Relaxed structures from a DFT study of interstitial H in amorphous In-Ga-Zn oxide (In:Ga:Zn = 1:2:1)

They can include metastable forms and reference structures, such as a clean host or a free molecule. Learned potentials proposed many of the starting structures, and made any amorphous part.

A periodic cell (Ga36HIn18O99Zn18, charge +1), relaxed in r2SCAN:
172
Lattice="12.9293 0 0 0 12.9293 0 0 0 12.9293" pbc="T T T"
O 7.429 6.357 0.082
O 6.158 11.252 0.102
In 5.668 5.387 0.404
Ga 4.74 12.486 0.422
Zn 12.535 7.483 0.472
In 9.39 5.883 0.597
O 4.462 7.426 0.555
Ga 2.426 10.83 0.571
Ga 7.876 11.935 0.685
O 0.901 3.874 0.847
In 5.28 9.402 0.823
O 0.662 0.652 1.018
O 11.502 9.078 1.004
O 3.803 4.637 1.125
Ga 12.002 1.556 1.266
O 10.293 0.96 1.408
O 1.136 7.926 1.446
O 9.287 7.88 1.369
O 5.051 1.023 1.475
In 2.72 6.702 1.483
O 4.022 11.008 1.587
O 1.173 10.847 1.88
O 6.127 4.954 2.43
O 7.563 2.319 2.453
O 9.202 4.944 2.475
O 7.693 12.427 2.492
Ga 0.804 12.538 2.515
Zn 7.829 8.174 2.588
O 6.048 8.774 2.61
Ga 10.528 8.823 2.605
Ga 0.859 3.626 2.739
Zn 0.558 9.201 2.745
O 12.32 2.506 2.804
Zn 9.145 1.275 2.878
Ga 6.21 1.081 2.998
Ga 7.633 4.072 2.976
O 8.992 9.78 3.008
In 4.243 4.385 3.244
O 2.484 2.942 3.31
O 3.203 6.173 3.424
O 11.099 7.191 3.494
Zn 3.683 11.476 3.464
O 12.221 12.806 3.484
O 0.42 5.138 3.631
O 2.175 12.829 3.724
O 4.968 2.494 3.806
O 11.805 9.629 3.813
Ga 8.259 11.188 3.841
Ga 9.749 5.988 3.893
O 4.758 0.032 4.036
Ga 3.348 1.429 4.052
O 8.393 7.175 4.193
O 0.984 8.196 4.448
Ga 5.596 9.203 4.353
O 3.868 9.833 4.426
Ga 11.844 1.587 4.457
O 10.015 1.81 4.536
O 6.66 10.699 4.678
O 7.055 1.018 4.802
O 7.604 4.159 4.836
In 1.731 6.16 4.941
Ga 12.07 7.934 4.926
In 11.609 11.38 4.938
O 9.567 11.958 4.864
Zn 12.051 4.708 5.092
O 10.178 4.964 5.336
O 12.764 2.956 5.366
In 6.09 2.896 5.529
O 4.731 4.664 5.519
O 6.011 7.795 5.476
In 2.332 9.296 5.683
Zn 1.296 12.711 5.698
O 0.848 10.802 5.781
In 5.942 12.375 5.778
In 8.843 0.793 5.942
O 2.542 1.423 5.883
H 3.844 4.397 5.889
Ga 7.823 7.522 5.858
O 12.321 0.449 5.982
O 12.731 6.366 5.995
O 2.214 4.434 6.289
Zn 4.808 6.521 6.27
O 2.995 7.35 6.258
Ga 1.328 2.822 6.365
Ga 8.693 4.375 6.369
O 11.026 8.316 6.42
O 5.018 1.664 6.942
O 8.168 9.007 6.917
O 4.297 11.909 6.93
O 7.68 12.31 6.946
O 8.03 6.07 7.01
O 7.518 2.821 7.135
O 11.396 11.256 7.069
Ga 3.52 0.587 7.403
Ga 11.415 0.137 7.596
O 9.923 1.201 7.738
In 10.086 9.721 7.67
O 1.753 12.542 7.758
In 12.204 7.17 7.855
O 2.427 9.505 7.857
O 4.97 8.588 8.004
In 0.599 10.724 7.995
O 0.868 2.467 8.113
O 9.549 4.273 8.08
Zn 2.46 5.044 8.074
O 4.196 6.013 8.206
Ga 3.229 7.741 8.206
Ga 6.795 8.839 8.206
Zn 4.399 10.477 8.19
Ga 6.201 2.173 8.308
O 1.301 6.753 8.531
Ga 8.84 6.034 8.725
O 12.106 9.184 8.696
Ga 7.69 11.906 8.725
Ga 9.729 2.659 8.93
O 6.449 10.518 8.875
Ga 1.188 0.87 9.029
O 6.544 0.565 9.081
O 9.412 11.108 9.058
O 12.387 12.894 9.129
O 3.18 1.13 9.242
O 10.608 6.627 9.178
O 7.84 7.752 9.26
O 5.311 3.316 9.438
Zn 5.426 5.234 9.509
Zn 0.138 3.58 9.575
O 11.347 2.588 9.783
O 2.116 4.317 9.845
Zn 3.493 2.937 10.093
O 7.68 5.319 10.071
O 4.05 10.928 10.125
O 3.056 7.992 10.239
O 0.985 10.457 10.252
O 8.433 2.418 10.365
Ga 12.38 9.443 10.521
In 1.361 6.315 10.573
Ga 2.653 9.824 10.626
Zn 3.788 12.775 10.567
Ga 11.861 1.065 10.718
O 12.5 5.091 10.705
O 7.727 11.83 10.726
O 0.796 1.328 10.823
Zn 6.129 10.598 10.873
In 7.046 0.863 11.037
Ga 11.176 6.546 11.002
Ga 9.607 11.419 10.984
O 5.294 6.154 11.193
In 7.4 7.279 11.197
O 12.686 7.753 11.242
O 10.363 0.19 11.309
Ga 7.789 3.952 11.297
O 10.886 10.059 11.311
Ga 4.294 7.628 11.605
O 5.108 0.613 11.739
O 9.633 7.509 11.684
O 5.85 8.824 11.667
O 3.144 2.635 12.101
O 6.266 3.588 12.281
O 2.292 5.952 12.356
O 2.989 9.489 12.417
Zn 1.811 1.132 12.466
O 11.722 2.339 12.504
O 9.207 3.989 12.475
Zn 12.272 4.204 12.535
In 9.601 1.883 12.58
O 2.922 12.393 12.552
Ga 10.006 9.088 12.79
O 8.972 10.686 12.794
O 7.886 0.725 12.896
Zn 5.012 2.298 12.91
Ga 2.467 4.166 12.864
O 11.424 5.934 12.919

A periodic cell (Ga36HIn18O99Zn18, charge +1), relaxed in HSE06:
172
Lattice="12.9293 0 0 0 12.9293 0 0 0 12.9293" pbc="T T T"
O 7.436 6.339 0.074
O 6.177 11.253 0.12
In 5.674 5.385 0.4
Ga 4.764 12.489 0.425
O 4.456 7.444 0.547
Zn 12.534 7.492 0.456
In 9.388 5.878 0.607
Ga 2.446 10.842 0.572
Ga 7.899 11.939 0.681
In 5.297 9.406 0.83
O 0.9 3.876 0.862
O 0.656 0.635 1.019
O 11.493 9.074 1.005
O 3.806 4.656 1.115
Ga 12.012 1.559 1.259
O 10.305 0.976 1.398
O 9.286 7.872 1.365
O 5.07 1.026 1.471
In 2.727 6.706 1.465
O 1.128 7.893 1.458
O 4.042 11.004 1.583
O 1.201 10.845 1.886
O 6.113 4.941 2.423
O 7.551 2.322 2.474
O 9.179 4.96 2.483
O 7.745 12.42 2.489
Ga 0.802 12.529 2.517
Zn 7.836 8.162 2.605
O 6.053 8.777 2.609
Ga 10.528 8.811 2.604
Zn 0.559 9.193 2.738
O 12.341 2.481 2.809
Ga 0.855 3.626 2.751
Zn 9.128 1.248 2.855
Ga 6.185 1.117 3.017
Ga 7.621 4.075 2.987
O 8.999 9.761 3.015
In 4.235 4.388 3.235
O 2.487 2.944 3.302
O 3.171 6.155 3.403
O 11.086 7.19 3.51
Zn 3.685 11.482 3.459
O 12.227 12.782 3.491
O 0.405 5.12 3.656
O 2.174 12.832 3.722
O 4.955 2.505 3.822
O 11.806 9.622 3.812
Ga 8.269 11.173 3.832
Ga 9.74 5.985 3.906
O 4.753 0.045 4.037
Ga 3.335 1.434 4.061
O 8.392 7.172 4.214
Ga 5.597 9.207 4.351
O 3.873 9.844 4.441
Ga 11.84 1.573 4.454
O 10.011 1.762 4.521
O 0.979 8.193 4.456
O 6.659 10.706 4.663
O 7.042 1.024 4.819
O 7.585 4.159 4.841
In 1.715 6.161 4.932
Ga 12.066 7.934 4.93
In 11.609 11.368 4.934
O 9.567 11.918 4.882
Zn 12.042 4.7 5.126
O 10.16 4.944 5.333
O 12.751 2.941 5.376
In 6.076 2.905 5.542
O 4.708 4.669 5.508
O 6.012 7.803 5.474
In 2.333 9.285 5.676
Zn 1.29 12.702 5.699
O 0.855 10.786 5.79
In 5.945 12.371 5.764
In 8.846 0.759 5.922
O 2.534 1.424 5.883
H 3.825 4.407 5.873
Ga 7.818 7.525 5.872
O 12.32 0.439 5.973
O 12.722 6.374 6.007
O 2.196 4.437 6.282
Zn 4.794 6.527 6.254
O 2.98 7.346 6.255
Ga 1.32 2.823 6.364
Ga 8.671 4.379 6.377
O 11.036 8.329 6.428
O 8.175 9.001 6.934
O 4.322 11.933 6.939
O 7.667 12.315 6.942
O 4.998 1.697 6.959
O 8.037 6.077 7.019
O 7.476 2.872 7.149
O 11.399 11.258 7.057
Ga 3.521 0.597 7.401
Ga 11.413 0.138 7.58
O 9.919 1.203 7.713
In 10.092 9.737 7.656
O 2.438 9.503 7.841
O 1.752 12.535 7.754
In 12.2 7.185 7.859
O 4.98 8.602 7.995
In 0.614 10.712 7.984
O 0.871 2.462 8.11
O 9.54 4.266 8.08
Zn 2.443 5.08 8.056
O 4.187 6.032 8.205
Ga 3.246 7.758 8.206
Ga 6.801 8.844 8.218
Zn 4.407 10.488 8.193
Ga 6.184 2.192 8.319
O 1.282 6.77 8.548
Ga 8.844 6.025 8.733
O 12.111 9.194 8.688
Ga 7.691 11.91 8.72
Ga 9.725 2.652 8.921
O 6.457 10.52 8.883
Ga 1.184 0.863 9.018
O 9.408 11.103 9.048
O 6.58 0.592 9.082
O 12.381 12.904 9.109
O 3.173 1.119 9.24
O 10.614 6.62 9.176
O 7.814 7.735 9.269
O 5.286 3.324 9.448
Zn 5.396 5.237 9.52
Zn 0.126 3.583 9.565
O 11.345 2.578 9.77
O 2.1 4.325 9.822
Zn 3.462 2.935 10.086
O 7.716 5.317 10.098
O 4.05 10.929 10.128
O 3.075 8.001 10.241
O 0.99 10.446 10.232
O 8.448 2.42 10.378
Ga 12.383 9.444 10.51
In 1.354 6.302 10.572
Ga 2.656 9.826 10.625
Zn 3.803 12.777 10.572
Ga 11.865 1.057 10.696
O 12.495 5.095 10.71
O 7.74 11.832 10.719
O 0.795 1.294 10.816
Zn 6.148 10.595 10.878
In 7.071 0.856 11.035
Ga 11.174 6.553 11
Ga 9.619 11.42 10.976
O 5.306 6.169 11.197
In 7.412 7.265 11.203
O 12.683 7.755 11.234
O 10.377 0.186 11.302
Ga 7.803 3.95 11.316
O 10.896 10.064 11.305
Ga 4.317 7.649 11.6
O 5.136 0.607 11.736
O 9.632 7.525 11.676
O 5.872 8.828 11.687
O 3.133 2.638 12.107
O 6.269 3.598 12.285
O 2.27 5.937 12.353
O 2.974 9.502 12.413
Zn 1.804 1.121 12.465
O 11.732 2.343 12.502
O 9.209 3.974 12.503
Zn 12.268 4.213 12.542
In 9.623 1.88 12.57
O 2.947 12.402 12.564
Ga 10.008 9.09 12.784
O 8.985 10.689 12.784
O 7.915 0.721 12.883
Zn 5.013 2.295 12.89
Ga 2.463 4.163 12.88
O 11.406 5.94 12.91

A periodic cell (Ga36In18O99Zn18), relaxed in r2SCAN:
171
Lattice="12.9293 0 0 0 12.9293 0 0 0 12.9293" pbc="T T T"
Zn 5.065 2.243 0.031
O 7.421 6.324 0.128
O 6.201 11.248 0.159
Zn 12.58 7.498 0.429
Ga 4.765 12.444 0.448
In 5.641 5.371 0.466
In 9.399 5.909 0.595
Ga 2.439 10.786 0.575
O 0.946 4.016 0.742
O 4.468 7.43 0.691
Ga 7.901 11.937 0.705
In 5.319 9.373 0.789
O 0.669 0.636 1.031
O 11.524 9.074 0.996
O 3.671 4.718 1.108
Ga 12.012 1.547 1.267
O 10.304 0.964 1.405
O 9.292 7.908 1.38
O 5.09 0.966 1.518
O 1.122 7.831 1.543
In 2.728 6.65 1.58
O 4.031 10.957 1.592
O 1.193 10.822 1.9
O 7.546 2.314 2.453
O 6.067 4.889 2.475
O 9.183 4.955 2.47
O 7.779 12.441 2.515
Ga 0.804 12.517 2.522
Ga 0.898 3.635 2.61
Zn 7.865 8.19 2.633
Ga 10.561 8.819 2.599
O 6.122 8.875 2.597
O 12.363 2.517 2.788
Zn 0.596 9.179 2.782
Zn 9.132 1.258 2.863
Ga 6.203 1.081 3.05
Ga 7.631 4.062 2.984
O 9.047 9.763 3.106
O 2.478 2.88 3.24
In 4.168 4.279 3.244
O 11.089 7.182 3.498
Zn 3.659 11.472 3.454
O 12.217 12.796 3.48
O 0.475 5.11 3.58
O 3.349 6.211 3.584
O 2.162 12.812 3.745
O 11.843 9.615 3.817
O 4.946 2.446 3.85
Ga 9.745 5.971 3.906
Ga 8.322 11.216 3.869
O 4.74 0.003 4.083
Ga 3.325 1.402 4.104
O 8.367 7.127 4.208
Ga 5.655 9.367 4.305
O 3.875 9.825 4.415
Ga 11.856 1.574 4.452
O 10.027 1.801 4.508
O 1.006 8.164 4.489
O 6.707 10.808 4.703
O 7.052 1.052 4.828
O 7.675 4.119 4.837
Ga 12.061 7.923 4.932
O 9.609 11.97 4.918
Zn 12.065 4.67 5.047
In 1.669 6.11 5.001
In 11.639 11.363 4.957
Zn 4.689 6.614 5.168
O 10.197 4.951 5.342
O 12.708 2.923 5.435
O 6.028 7.916 5.369
In 6.078 2.97 5.548
O 4.816 4.699 5.489
In 2.374 9.241 5.704
Zn 1.3 12.689 5.73
O 0.875 10.774 5.775
In 5.935 12.44 5.838
In 8.853 0.825 5.946
O 2.506 1.416 5.925
Ga 7.795 7.515 5.867
O 12.328 0.424 5.986
O 12.665 6.349 5.96
O 2.074 4.414 6.237
O 3.087 7.236 6.233
Ga 8.711 4.383 6.394
O 11.019 8.323 6.418
Ga 1.27 2.82 6.458
O 5.002 1.652 6.949
O 8.15 8.975 6.95
O 8.038 6.071 7.017
O 4.301 11.895 6.976
O 7.694 12.343 6.964
Zn 3.686 4.849 7.079
O 11.413 11.237 7.082
O 7.492 2.836 7.161
Ga 3.505 0.567 7.441
Ga 11.412 0.115 7.601
O 9.948 1.227 7.735
In 10.087 9.708 7.688
O 2.446 9.443 7.819
O 1.742 12.521 7.788
In 12.182 7.151 7.856
O 4.949 8.514 8.027
In 0.623 10.662 7.985
O 9.53 4.277 8.123
O 0.957 2.494 8.247
Ga 3.244 7.574 8.197
Ga 6.754 8.781 8.222
Zn 4.366 10.397 8.186
Ga 6.187 2.154 8.323
O 1.227 6.861 8.508
O 4.01 5.862 8.585
O 12.072 9.189 8.701
Ga 7.681 11.876 8.727
Ga 8.787 6.051 8.763
O 6.441 10.487 8.85
Ga 9.751 2.661 8.961
O 6.551 0.552 9.095
Ga 1.194 0.829 9.086
O 9.415 11.115 9.056
O 12.371 12.904 9.138
O 10.551 6.672 9.174
O 3.185 1.095 9.287
O 7.787 7.72 9.313
O 5.24 3.278 9.432
Zn 0.176 3.559 9.7
Zn 5.441 5.186 9.676
O 11.363 2.573 9.826
O 7.61 5.293 10.101
O 4.052 10.898 10.131
Zn 3.464 2.892 10.179
O 3.06 7.983 10.208
O 1.002 10.437 10.222
O 8.445 2.408 10.397
In 1.382 6.275 10.451
Ga 12.39 9.438 10.515
O 2.005 4.148 10.615
Ga 2.667 9.77 10.611
Zn 3.794 12.734 10.609
Ga 11.874 1.031 10.739
O 12.443 5.141 10.659
O 7.715 11.783 10.73
Zn 6.111 10.534 10.847
O 0.809 1.205 10.892
In 7.063 0.824 11.048
Ga 11.156 6.582 10.991
Ga 9.604 11.405 10.992
O 10.36 0.176 11.32
Ga 7.793 3.944 11.341
O 5.253 6.145 11.335
In 7.286 7.285 11.258
O 12.678 7.762 11.258
O 10.889 10.054 11.305
O 9.602 7.51 11.701
O 5.822 8.816 11.702
O 5.141 0.554 11.763
Ga 3.989 7.43 11.761
O 3.244 2.545 12.256
O 6.269 3.576 12.32
O 2.434 6.223 12.271
O 2.919 9.419 12.419
Zn 1.875 1.134 12.526
O 11.741 2.347 12.516
O 9.23 3.993 12.487
Zn 12.257 4.228 12.501
In 9.619 1.886 12.57
Ga 2.449 4.241 12.571
O 2.946 12.349 12.576
Ga 10.017 9.084 12.787
O 9.009 10.699 12.819
O 7.911 0.721 12.902
O 11.422 5.952 12.917

A periodic cell (Ga36In18O99Zn18), relaxed in HSE06:
171
Lattice="12.9293 0 0 0 12.9293 0 0 0 12.9293" pbc="T T T"
Zn 5.06 2.241 0.021
O 7.429 6.293 0.109
O 6.218 11.258 0.174
Zn 12.579 7.504 0.419
In 5.644 5.367 0.456
Ga 4.785 12.448 0.452
In 9.396 5.904 0.602
Ga 2.458 10.792 0.576
O 4.454 7.45 0.679
Ga 7.922 11.944 0.697
O 0.946 4.03 0.757
In 5.341 9.375 0.786
O 0.662 0.619 1.03
O 11.514 9.067 1.001
O 3.671 4.739 1.097
Ga 12.022 1.552 1.258
O 10.315 0.987 1.393
O 9.287 7.899 1.376
O 5.103 0.968 1.518
In 2.739 6.658 1.579
O 1.114 7.796 1.557
O 4.05 10.951 1.585
O 1.219 10.818 1.906
O 7.535 2.315 2.473
O 6.054 4.876 2.46
O 9.163 4.967 2.475
O 7.829 12.428 2.505
Ga 0.802 12.508 2.521
Ga 0.896 3.641 2.623
Zn 7.869 8.18 2.649
Ga 10.557 8.804 2.601
O 6.124 8.874 2.592
Zn 9.12 1.241 2.842
O 12.387 2.493 2.792
Zn 0.593 9.169 2.774
Ga 7.619 4.064 2.99
Ga 6.178 1.116 3.067
O 9.051 9.744 3.115
O 2.484 2.893 3.239
In 4.166 4.286 3.241
Zn 3.663 11.48 3.446
O 11.077 7.18 3.514
O 12.223 12.774 3.488
O 0.462 5.096 3.608
O 3.33 6.201 3.576
O 2.16 12.819 3.739
O 11.842 9.606 3.819
O 4.934 2.458 3.865
Ga 9.735 5.966 3.916
Ga 8.328 11.202 3.857
O 4.733 0.018 4.085
Ga 3.312 1.41 4.111
O 8.366 7.124 4.226
Ga 5.652 9.369 4.296
Ga 11.854 1.562 4.448
O 3.877 9.838 4.426
O 10.025 1.758 4.496
O 1.001 8.159 4.499
O 6.702 10.814 4.683
O 7.041 1.055 4.84
O 7.656 4.119 4.839
Ga 12.057 7.921 4.938
O 9.607 11.935 4.928
In 1.654 6.109 5.003
In 11.637 11.352 4.952
Zn 12.054 4.664 5.083
Zn 4.679 6.618 5.164
O 10.176 4.932 5.339
O 12.694 2.909 5.447
O 6.027 7.917 5.352
O 4.805 4.702 5.482
In 6.065 2.979 5.56
In 2.374 9.231 5.696
Zn 1.295 12.68 5.73
O 0.88 10.761 5.787
In 5.936 12.435 5.823
In 8.857 0.79 5.926
O 2.498 1.419 5.925
Ga 7.785 7.516 5.876
O 12.328 0.417 5.977
O 12.657 6.354 5.974
O 2.053 4.418 6.241
O 3.078 7.233 6.228
Ga 8.688 4.388 6.4
O 11.03 8.333 6.428
Ga 1.261 2.82 6.458
O 4.983 1.682 6.964
O 8.038 6.077 7.024
O 8.156 8.967 6.962
O 4.324 11.915 6.986
O 7.681 12.349 6.96
Zn 3.669 4.86 7.068
O 11.411 11.241 7.068
O 7.45 2.884 7.173
Ga 3.507 0.574 7.439
Ga 11.41 0.117 7.584
O 9.941 1.226 7.711
In 10.093 9.722 7.674
O 2.457 9.436 7.801
O 1.744 12.515 7.784
In 12.176 7.161 7.863
O 4.964 8.528 8.011
In 0.641 10.649 7.975
O 9.517 4.27 8.122
O 0.964 2.494 8.248
Ga 3.266 7.588 8.194
Ga 6.764 8.786 8.235
Zn 4.378 10.407 8.19
Ga 6.17 2.171 8.332
O 1.204 6.871 8.528
O 4.015 5.877 8.57
O 12.075 9.202 8.692
Ga 7.684 11.883 8.722
Ga 8.783 6.045 8.77
O 6.455 10.49 8.862
Ga 9.744 2.656 8.951
O 9.412 11.107 9.047
O 6.582 0.578 9.097
Ga 1.194 0.825 9.075
O 12.369 12.918 9.116
O 10.551 6.66 9.175
O 3.18 1.083 9.287
O 7.769 7.703 9.32
O 5.221 3.285 9.444
Zn 0.162 3.559 9.697
Zn 5.432 5.193 9.68
O 11.356 2.565 9.814
O 7.618 5.289 10.113
O 4.053 10.896 10.132
Zn 3.449 2.882 10.186
O 3.073 7.991 10.207
O 1.008 10.424 10.2
O 8.454 2.413 10.405
In 1.367 6.264 10.448
Ga 12.392 9.44 10.503
O 1.996 4.15 10.628
Ga 2.671 9.771 10.61
Zn 3.813 12.732 10.611
Ga 11.878 1.023 10.716
O 12.439 5.145 10.665
O 7.735 11.795 10.722
O 0.807 1.179 10.883
Zn 6.148 10.532 10.855
In 7.082 0.824 11.047
Ga 11.151 6.59 10.992
Ga 9.618 11.408 10.984
O 10.376 0.175 11.314
O 5.253 6.16 11.341
In 7.292 7.283 11.264
O 12.669 7.766 11.252
O 10.902 10.062 11.303
Ga 7.799 3.946 11.354
O 9.601 7.526 11.697
O 5.885 8.832 11.73
O 5.164 0.554 11.762
Ga 3.959 7.409 11.764
O 3.232 2.546 12.265
O 6.268 3.581 12.322
O 2.424 6.225 12.258
O 2.896 9.426 12.413
Zn 1.868 1.119 12.522
O 11.752 2.357 12.514
O 9.229 3.982 12.502
Zn 12.255 4.241 12.511
In 9.64 1.888 12.559
Ga 2.441 4.242 12.577
O 2.968 12.354 12.586
Ga 10.018 9.087 12.782
O 9.019 10.701 12.806
O 7.939 0.722 12.888
O 11.403 5.959 12.91

A periodic cell (Ga36HIn18O99Zn18, charge +1), relaxed in r2SCAN:
172
Lattice="12.9293 0 0 0 12.9293 0 0 0 12.9293" pbc="T T T"
O 11.423 5.929 0.026
O 6.178 11.262 0.09
O 7.411 6.409 0.157
Ga 4.747 12.47 0.417
In 5.672 5.396 0.47
Zn 12.557 7.46 0.488
Ga 2.426 10.807 0.536
In 9.381 5.896 0.595
O 4.444 7.432 0.656
Ga 7.891 11.933 0.679
O 0.936 3.967 0.793
In 5.306 9.385 0.764
O 0.684 0.658 1.022
O 11.542 9.069 1.005
O 3.71 4.768 1.206
Ga 12.001 1.526 1.261
O 10.291 0.943 1.401
O 9.321 7.891 1.385
O 5.062 1.001 1.481
O 1.151 7.84 1.518
O 4.025 10.976 1.549
In 2.782 6.722 1.701
O 1.187 10.825 1.867
O 7.566 2.306 2.468
O 6.088 4.896 2.475
O 9.183 4.947 2.476
O 7.708 12.425 2.491
Ga 0.823 12.518 2.502
Zn 7.864 8.191 2.596
O 6.108 8.85 2.564
Ga 10.564 8.818 2.605
Ga 0.89 3.607 2.673
O 12.333 2.519 2.772
Zn 0.589 9.189 2.762
Zn 9.161 1.283 2.877
Ga 6.232 1.037 3.002
Ga 7.635 4.056 2.996
O 9.043 9.78 3.046
O 2.497 2.878 3.264
In 4.21 4.275 3.254
Zn 3.684 11.443 3.428
O 11.117 7.175 3.49
O 12.239 12.801 3.468
O 0.517 5.12 3.598
O 3.383 6.194 3.658
O 2.188 12.79 3.721
O 4.976 2.427 3.834
O 11.846 9.615 3.82
Ga 8.304 11.204 3.839
Ga 9.753 5.984 3.893
O 4.779 12.903 4.035
Ga 3.364 1.368 4.06
O 8.4 7.167 4.196
Ga 5.646 9.29 4.291
Ga 11.868 1.573 4.44
O 3.877 9.795 4.387
O 10.041 1.811 4.529
O 1.017 8.159 4.472
O 6.71 10.735 4.692
O 7.077 1.006 4.811
O 7.604 4.155 4.854
Ga 12.084 7.918 4.925
In 11.636 11.372 4.938
O 9.606 11.973 4.865
Zn 12.055 4.671 5.027
In 1.698 6.111 5.032
O 12.798 2.941 5.33
O 10.186 4.934 5.32
O 6.033 7.842 5.362
In 6.111 2.868 5.545
O 4.729 4.601 5.518
Zn 4.674 6.553 5.472
In 2.374 9.262 5.699
Zn 1.314 12.678 5.716
O 0.882 10.768 5.784
In 5.964 12.382 5.805
In 8.871 0.795 5.948
O 2.552 1.391 5.883
Ga 7.815 7.517 5.859
O 12.343 0.435 5.973
H 3.858 4.379 5.951
O 12.687 6.324 5.957
O 2.224 4.395 6.326
O 3.051 7.298 6.268
Ga 1.329 2.787 6.376
Ga 8.701 4.381 6.385
O 11.021 8.296 6.406
O 8.19 8.989 6.925
O 4.308 11.892 6.93
O 5.026 1.646 6.962
O 8.052 6.078 7.015
O 7.714 12.304 6.952
O 11.429 11.242 7.066
O 7.525 2.807 7.154
Ga 3.527 0.565 7.417
Ga 11.44 0.124 7.597
O 9.954 1.203 7.736
In 10.116 9.713 7.673
In 12.125 7.1 7.844
O 1.762 12.51 7.771
O 2.482 9.433 7.851
O 5.05 8.602 7.958
In 0.637 10.659 7.989
O 0.851 2.429 8.112
O 9.533 4.272 8.105
Zn 2.41 5.016 8.13
Ga 3.441 7.678 8.174
Ga 6.846 8.837 8.229
Zn 4.428 10.465 8.196
Ga 6.207 2.162 8.332
O 4.083 5.945 8.429
O 1.127 6.602 8.5
O 12.1 9.147 8.687
Ga 7.718 11.897 8.731
Ga 8.795 6.037 8.762
Ga 9.733 2.652 8.94
O 6.474 10.515 8.884
Ga 1.192 0.843 9.041
O 6.567 0.545 9.081
O 9.438 11.101 9.058
O 12.389 12.889 9.142
O 10.559 6.619 9.205
O 3.181 1.111 9.252
O 7.832 7.738 9.311
O 5.327 3.267 9.505
Zn 0.131 3.558 9.602
Zn 5.4 5.2 9.592
O 11.345 2.578 9.805
O 2.05 4.239 9.921
Zn 3.487 2.918 10.109
O 7.618 5.308 10.096
O 4.051 10.908 10.121
O 3.035 7.96 10.195
O 0.993 10.426 10.214
O 8.433 2.406 10.383
In 1.311 6.314 10.53
Ga 12.384 9.421 10.507
Ga 2.666 9.772 10.584
Zn 3.777 12.745 10.578
Ga 11.873 1.047 10.724
O 12.46 5.086 10.731
O 7.749 11.805 10.735
O 0.81 1.3 10.84
Zn 6.141 10.549 10.873
In 7.051 0.828 11.039
Ga 11.153 6.54 11.022
Ga 9.625 11.405 10.993
In 7.298 7.276 11.239
O 10.373 0.178 11.321
Ga 7.77 3.936 11.312
O 5.266 6.123 11.302
O 12.676 7.743 11.264
O 10.896 10.04 11.311
O 5.104 0.609 11.734
Ga 4.04 7.434 11.718
O 9.616 7.489 11.712
O 5.786 8.798 11.671
O 3.178 2.687 12.152
O 2.454 6.081 12.24
O 6.275 3.602 12.354
O 2.913 9.434 12.392
Zn 1.841 1.167 12.48
O 11.728 2.33 12.513
O 9.203 3.997 12.473
Zn 12.248 4.199 12.538
O 2.924 12.389 12.546
In 9.605 1.885 12.569
Ga 2.499 4.276 12.806
Ga 10.026 9.073 12.796
O 9.001 10.683 12.814
O 7.89 0.728 12.899
Zn 5.041 2.272 12.909
